Relaxed structures: Fm-3m Co2MnSn(100) on P63/mmc Ru(10-10)

2 cells of Co2MnSn(100) on 3 of Ru(10-10), with [011] along [0001]; the film is strained by +1.7% and −3.5% in the plane and +1.0% along its normal. The learned potential PET-MAD placed the film on the substrate, for up to three pairs of terminations. DFT then relaxed up to 6 Å on each side of the interface, with the rest of the substrate held and the rest of the film rigid, and the same atoms of each slab alone.

The interface (16 Co, 8 Mn, 30 Ru and 8 Sn atoms), relaxed in r2SCAN+rVV10:
62
Lattice="0 4.2669 0 -8.0975 0 0 0 0 35.84" pbc="T T F"
Ru -8.097 3.196 6.739
Ru -5.397 3.196 6.739
Ru -2.698 3.196 6.739
Ru -6.746 1.063 7.4
Ru -4.047 1.063 7.4
Ru -1.348 1.063 7.4
Ru -6.749 3.199 8.924
Ru -4.05 3.199 8.924
Ru -1.35 3.199 8.924
Ru -5.399 1.065 9.693
Ru -2.699 1.065 9.693
Ru 0 1.065 9.693
Ru -5.399 3.2 11.278
Ru -2.7 3.2 11.278
Ru -0.001 3.2 11.278
Ru -6.757 1.066 12.044
Ru -4.041 1.066 12.044
Ru -1.35 1.066 12.057
Ru -6.773 3.199 13.598
Ru -4.024 3.199 13.598
Ru -1.35 3.2 13.662
Ru -5.399 1.066 14.288
Ru -8.083 1.066 14.404
Ru -2.714 1.066 14.404
Ru -5.399 3.199 15.836
Ru -8.089 3.2 15.919
Ru -2.709 3.2 15.919
Ru -6.714 1.066 16.648
Ru -4.084 1.066 16.648
Ru -1.351 1.066 16.794
Sn -5.397 3.2 18.513
Sn -1.349 3.2 18.532
Mn -7.478 1.068 18.861
Mn -3.317 1.068 18.862
Co -5.398 1.065 20.117
Co -1.349 1.066 20.186
Co -7.423 3.201 20.182
Co -3.371 3.202 20.183
Sn -7.413 1.069 21.737
Sn -3.383 1.069 21.737
Mn -5.398 3.201 21.676
Mn -1.349 3.201 21.686
Co -5.398 1.067 23.232
Co -1.349 1.067 23.227
Co -7.42 3.202 23.187
Co -3.375 3.202 23.187
Mn -7.422 1.067 24.712
Mn -3.373 1.067 24.712
Sn -5.397 3.2 24.712
Sn -1.349 3.2 24.712
Co -5.397 1.067 26.211
Co -1.349 1.067 26.211
Co -7.422 3.2 26.211
Co -3.373 3.2 26.211
Sn -7.422 1.067 27.71
Sn -3.373 1.067 27.71
Mn -5.397 3.2 27.71
Mn -1.349 3.2 27.71
Co -5.397 1.067 29.209
Co -1.349 1.067 29.209
Co -7.422 3.2 29.209
Co -3.373 3.2 29.209

The strained slab of Fm-3m Co2MnSn(100) alone (16 Co, 8 Mn and 8 Sn atoms), relaxed in r2SCAN+rVV10:
32
Lattice="0 4.2669 0 -8.0975 0 0 0 0 24" pbc="T T F"
Sn -5.397 3.201 6.662
Sn -1.349 3.201 6.662
Mn -7.422 1.068 6.797
Mn -3.373 1.068 6.797
Co -5.398 1.067 8.199
Co -1.349 1.067 8.199
Co -7.422 3.201 8.222
Co -3.373 3.201 8.222
Mn -5.398 3.201 9.734
Mn -1.349 3.201 9.734
Sn -7.422 1.068 9.761
Sn -3.374 1.068 9.761
Co -7.422 3.201 11.233
Co -3.373 3.201 11.233
Co -5.398 1.067 11.269
Co -1.349 1.067 11.269
Mn -7.422 1.067 12.749
Mn -3.373 1.067 12.749
Sn -5.398 3.201 12.749
Sn -1.349 3.201 12.749
Co -5.398 1.067 14.249
Co -1.349 1.067 14.249
Co -7.422 3.201 14.249
Co -3.373 3.201 14.249
Sn -7.422 1.067 15.748
Sn -3.373 1.067 15.748
Mn -5.398 3.201 15.748
Mn -1.349 3.201 15.748
Co -5.398 1.067 17.247
Co -1.349 1.067 17.247
Co -7.422 3.201 17.247
Co -3.373 3.201 17.247

The interface (16 Co, 8 Mn, 30 Ru and 8 Sn atoms), relaxed in r2SCAN+rVV10:
62
Lattice="0 4.2669 0 -8.0975 0 0 0 0 35.84" pbc="T T F"
Ru -8.097 3.196 6.805
Ru -5.397 3.196 6.805
Ru -2.698 3.196 6.805
Ru -6.746 1.063 7.466
Ru -4.047 1.063 7.466
Ru -1.348 1.063 7.466
Ru -6.749 3.199 8.99
Ru -4.05 3.199 8.99
Ru -1.35 3.199 8.99
Ru -5.399 1.065 9.759
Ru -2.699 1.065 9.759
Ru 0 1.065 9.759
Ru -5.399 3.2 11.344
Ru -2.7 3.2 11.344
Ru -0.001 3.2 11.344
Ru -6.748 1.065 12.098
Ru -4.044 1.07 12.109
Ru -1.355 1.07 12.109
Ru -6.749 3.192 13.652
Ru -4.039 3.214 13.684
Ru -1.361 3.214 13.684
Ru -8.084 1.065 14.419
Ru -5.413 1.065 14.419
Ru -2.7 1.071 14.487
Ru -8.095 3.191 15.932
Ru -5.402 3.192 15.932
Ru -2.7 3.252 16.072
Ru -6.749 0.91 16.747
Ru -4.079 1.175 16.741
Ru -1.321 1.174 16.74
Co -6.747 2.856 18.101
Co -4.484 3.663 18.305
Co -0.912 3.665 18.306
Co -2.697 1.899 18.609
Sn -4.814 1.694 19.945
Sn -0.581 1.695 19.945
Mn -2.698 3.925 20.084
Mn -6.746 3.956 20.142
Co -2.697 1.791 21.491
Co -4.722 3.898 21.497
Co -0.673 3.898 21.497
Co -6.746 1.81 21.557
Mn -4.708 1.789 23.025
Mn -0.687 1.79 23.025
Sn -2.697 3.923 23.03
Sn -6.746 3.93 23.058
Co -6.746 1.788 24.541
Co -2.697 1.788 24.541
Co -4.722 3.922 24.541
Co -0.673 3.922 24.541
Sn -4.722 1.788 26.04
Sn -0.673 1.788 26.04
Mn -6.746 3.922 26.04
Mn -2.697 3.922 26.04
Co -6.746 1.788 27.539
Co -2.697 1.788 27.539
Co -4.722 3.922 27.539
Co -0.673 3.922 27.539
Mn -4.722 1.788 29.038
Mn -0.673 1.788 29.038
Sn -6.746 3.922 29.038
Sn -2.697 3.922 29.038

The strained slab of Fm-3m Co2MnSn(100) alone (16 Co, 8 Mn and 8 Sn atoms), relaxed in r2SCAN+rVV10:
32
Lattice="0 4.2669 0 -8.0975 0 0 0 0 24" pbc="T T F"
Co -4.716 0.103 6.637
Co -0.667 0.103 6.637
Co -6.741 2.237 6.617
Co -2.692 2.237 6.617
Sn -4.717 2.236 8.219
Sn -0.668 2.236 8.219
Mn -6.741 0.103 8.278
Mn -2.692 0.103 8.278
Co -4.717 0.103 9.73
Co -0.668 0.103 9.73
Co -6.741 2.236 9.763
Co -2.692 2.236 9.763
Mn -4.717 2.236 11.245
Mn -0.668 2.236 11.245
Sn -6.741 0.103 11.254
Sn -2.692 0.103 11.254
Co -4.717 0.103 12.749
Co -0.668 0.103 12.749
Co -6.741 2.236 12.749
Co -2.692 2.236 12.749
Mn -6.741 0.103 14.249
Mn -2.692 0.103 14.249
Sn -4.717 2.236 14.249
Sn -0.668 2.236 14.249
Co -4.717 0.103 15.748
Co -0.668 0.103 15.748
Co -6.741 2.236 15.748
Co -2.692 2.236 15.748
Sn -6.741 0.103 17.247
Sn -2.692 0.103 17.247
Mn -4.717 2.236 17.247
Mn -0.668 2.236 17.247
